Relaxed structures: Fm-3m ScAs(100) on Pnma CaZrO3(001)

6 cells of ScAs(100) on 2 of CaZrO3(001), with [011] along [010]; the film is strained by +3.4% and −0.6% in the plane and −0.4% along its normal. The learned potential PET-MAD placed the film on the substrate, for up to three pairs of terminations. DFT then relaxed up to 6 Å on each side of the interface, with the rest of the substrate held and the rest of the film rigid, and the same atoms of each slab alone.

The interface (30 As, 28 Ca, 84 O, 30 Sc and 28 Zr atoms), relaxed in r2SCAN+rVV10:
200
Lattice="0 7.9986 0 -11.5311 0 0 0 0 44.8" pbc="T T F"
O -9.502 0.068 6.626
O -3.737 0.068 6.626
O -9.501 3.935 6.628
O -3.736 3.935 6.628
O -5.988 6.001 6.816
O -0.222 6.001 6.816
Ca -8.358 6.002 7.134
Ca -2.593 6.002 7.134
Ca -8.416 2.001 7.348
Ca -2.65 2.001 7.348
O -6.036 2.001 7.415
O -0.271 2.001 7.415
Zr -11.254 4.067 7.454
Zr -5.488 4.067 7.454
Zr -11.253 7.933 7.453
Zr -5.488 7.933 7.453
O -7.439 4.366 8.556
O -1.674 4.366 8.556
O -7.438 7.634 8.557
O -1.673 7.634 8.557
O -10.501 4.343 9.259
O -4.735 4.343 9.259
O -10.501 7.654 9.258
O -4.735 7.654 9.258
O -8.932 2 9.581
O -3.167 2 9.581
Zr -8.607 0.001 10.188
Zr -2.842 0.001 10.188
Zr -8.607 3.998 10.188
Zr -2.842 3.998 10.188
Ca -6.085 5.999 10.171
Ca -0.319 5.999 10.171
Ca -11.206 2 10.345
Ca -5.441 2 10.345
O -8.41 5.999 10.8
O -2.644 5.999 10.8
O -6.944 0.486 11.342
O -1.178 0.486 11.342
O -6.945 3.514 11.343
O -1.179 3.514 11.343
O -9.799 0.454 11.907
O -4.034 0.454 11.907
O -9.799 3.545 11.907
O -4.034 3.545 11.907
O -11.292 5.999 12.406
O -5.527 5.999 12.406
Ca -8.346 2 12.929
Ca -2.581 2 12.929
Zr -5.766 0 13.004
Zr 0 0 13.004
Zr -5.766 3.999 13.004
Zr 0 3.999 13.004
Ca -8.95 5.999 13.079
Ca -3.185 5.999 13.079
O -6.004 2 13.601
O -0.239 2 13.601
O -7.497 4.454 14.1
O -1.732 4.454 14.1
O -7.497 7.544 14.1
O -1.732 7.544 14.1
O -10.38 4.454 14.693
O -4.615 4.454 14.693
O -10.38 7.544 14.693
O -4.615 7.544 14.693
O -8.887 2 15.192
O -3.122 2 15.192
Ca -6.067 5.999 15.715
Ca -0.302 5.999 15.715
Zr -8.648 0 15.79
Zr -2.883 0 15.79
Zr -8.648 3.999 15.79
Zr -2.883 3.999 15.79
Ca -11.229 2 15.865
Ca -5.464 2 15.865
O -8.409 5.999 16.387
O -2.644 5.999 16.387
O -6.916 0.454 16.886
O -1.151 0.454 16.886
O -6.916 3.545 16.886
O -1.151 3.545 16.886
O -9.799 0.454 17.479
O -4.034 0.454 17.479
O -9.799 3.545 17.479
O -4.034 3.545 17.479
O -11.292 5.999 17.978
O -5.527 5.999 17.978
Ca -8.346 2 18.501
Ca -2.581 2 18.501
Zr -5.766 0 18.576
Zr 0 0 18.576
Zr -5.766 3.999 18.576
Zr 0 3.999 18.576
Ca -8.95 5.999 18.651
Ca -3.185 5.999 18.651
O -6.004 2 19.173
O -0.239 2 19.173
O -7.497 4.454 19.672
O -1.732 4.454 19.672
O -7.497 7.544 19.672
O -1.732 7.544 19.672
O -10.326 4.443 20.236
O -10.326 7.553 20.236
O -4.574 4.44 20.268
O -4.576 7.557 20.269
O -8.798 1.998 20.81
O -3.134 1.998 20.941
Ca -0.336 5.997 21.196
Zr -8.627 4.02 21.343
Ca -6.039 5.997 21.321
Zr -8.627 7.974 21.344
Ca -11.24 1.997 21.412
Zr -2.902 4.024 21.431
Zr -2.902 7.97 21.432
Ca -5.534 1.996 21.466
O -8.41 5.997 21.923
O -2.702 5.997 22.002
O -0.954 0.131 22.181
O -0.954 3.864 22.181
O -6.699 0.138 22.281
O -6.698 3.857 22.28
O -9.596 0.413 23.119
O -9.595 3.582 23.12
O -3.835 0.282 23.35
O -3.834 3.712 23.351
O -11.117 5.996 23.456
O -5.486 5.996 23.718
Zr -11.469 0 23.888
O -0.287 1.996 23.86
Zr -11.469 3.995 23.887
O -6.021 1.996 24.025
Zr -5.873 4.003 24.084
Zr -5.873 7.988 24.086
Ca -8.794 5.991 24.172
Ca -2.891 5.994 24.326
Ca -8.458 1.994 24.369
Ca -2.556 1.997 24.45
O -7.687 4.134 25.077
O -7.688 7.848 25.076
O -1.402 4.188 25.219
O -1.401 7.79 25.219
As -10.237 1.984 26.919
As -10.244 5.984 26.942
Sc -8.175 4.034 27.058
Sc -0.788 4.034 27.142
Sc -8.175 7.94 27.058
Sc -0.788 7.936 27.142
As -6.269 1.985 27.23
As -6.214 5.985 27.24
As -2.642 1.986 27.362
As -2.704 5.985 27.397
Sc -4.461 0.003 27.612
Sc -4.462 3.967 27.612
Sc -10.217 1.983 29.861
As -8.317 3.987 29.922
Sc -10.22 5.982 29.879
As -8.317 7.978 29.922
Sc -6.437 1.983 30.02
As -0.593 3.984 29.961
Sc -6.426 5.983 30.018
As -0.593 7.982 29.961
Sc -2.489 1.984 30.053
As -4.473 3.975 30.134
Sc -2.499 5.983 30.056
As -4.473 7.991 30.134
As -10.224 1.983 32.731
As -6.381 1.983 32.731
As -2.537 1.983 32.731
Sc -8.302 3.983 32.731
Sc -4.459 3.983 32.731
Sc -0.615 3.983 32.731
As -10.224 5.983 32.731
As -6.381 5.983 32.731
As -2.537 5.983 32.731
Sc -8.302 7.982 32.731
Sc -4.459 7.982 32.731
Sc -0.615 7.982 32.731
As -8.304 3.984 35.434
As -4.46 3.984 35.434
As -0.616 3.984 35.434
As -8.304 7.983 35.434
As -4.46 7.983 35.434
As -0.616 7.983 35.434
Sc -10.223 1.985 35.458
Sc -6.38 1.985 35.458
Sc -2.536 1.985 35.458
Sc -10.223 5.984 35.458
Sc -6.38 5.984 35.458
Sc -2.536 5.984 35.458
Sc -8.305 3.988 38.059
Sc -4.461 3.988 38.059
Sc -0.617 3.988 38.059
Sc -8.305 7.987 38.059
Sc -4.461 7.987 38.059
Sc -0.617 7.987 38.059
As -10.222 1.985 38.236
As -6.378 1.985 38.236
As -2.535 1.985 38.236
As -10.222 5.984 38.236
As -6.378 5.984 38.236
As -2.535 5.984 38.236

The strained slab of Fm-3m ScAs(100) alone (30 As and 30 Sc atoms), relaxed in r2SCAN+rVV10:
60
Lattice="0 7.9986 0 -11.5311 0 0 0 0 25.6" pbc="T T F"
As -10.228 1.974 7.295
As -6.384 1.975 7.296
As -2.541 1.975 7.295
As -10.228 5.974 7.295
As -6.385 5.974 7.295
As -2.541 5.973 7.296
Sc -8.31 3.977 7.472
Sc -4.467 3.98 7.472
Sc -0.623 3.977 7.472
Sc -8.312 7.976 7.472
Sc -4.468 7.978 7.472
Sc -0.624 7.978 7.472
Sc -10.231 1.973 10.07
Sc -6.387 1.974 10.069
Sc -2.544 1.974 10.071
As -8.309 3.973 10.098
As -4.465 3.974 10.098
As -0.621 3.974 10.098
Sc -10.232 5.973 10.07
Sc -6.388 5.973 10.071
Sc -2.544 5.973 10.07
As -8.309 7.973 10.098
As -4.465 7.973 10.098
As -0.622 7.973 10.098
As -10.229 1.973 12.8
As -6.385 1.973 12.8
As -2.542 1.973 12.8
Sc -8.307 3.973 12.8
Sc -4.463 3.973 12.8
Sc -0.62 3.973 12.8
As -10.229 5.973 12.8
As -6.385 5.973 12.8
As -2.542 5.973 12.8
Sc -8.307 7.972 12.8
Sc -4.463 7.972 12.8
Sc -0.62 7.972 12.8
Sc -10.228 1.975 15.527
Sc -6.385 1.975 15.527
Sc -2.541 1.975 15.527
As -8.309 3.974 15.503
As -4.465 3.974 15.503
As -0.621 3.974 15.503
Sc -10.228 5.974 15.527
Sc -6.385 5.974 15.527
Sc -2.541 5.974 15.527
As -8.309 7.973 15.503
As -4.465 7.973 15.503
As -0.621 7.973 15.503
Sc -8.309 3.978 18.128
Sc -4.466 3.978 18.128
Sc -0.622 3.978 18.128
Sc -8.309 7.978 18.128
Sc -4.466 7.978 18.128
Sc -0.622 7.978 18.128
As -10.227 1.975 18.305
As -6.383 1.975 18.305
As -2.54 1.975 18.305
As -10.227 5.974 18.305
As -6.383 5.974 18.305
As -2.54 5.974 18.305
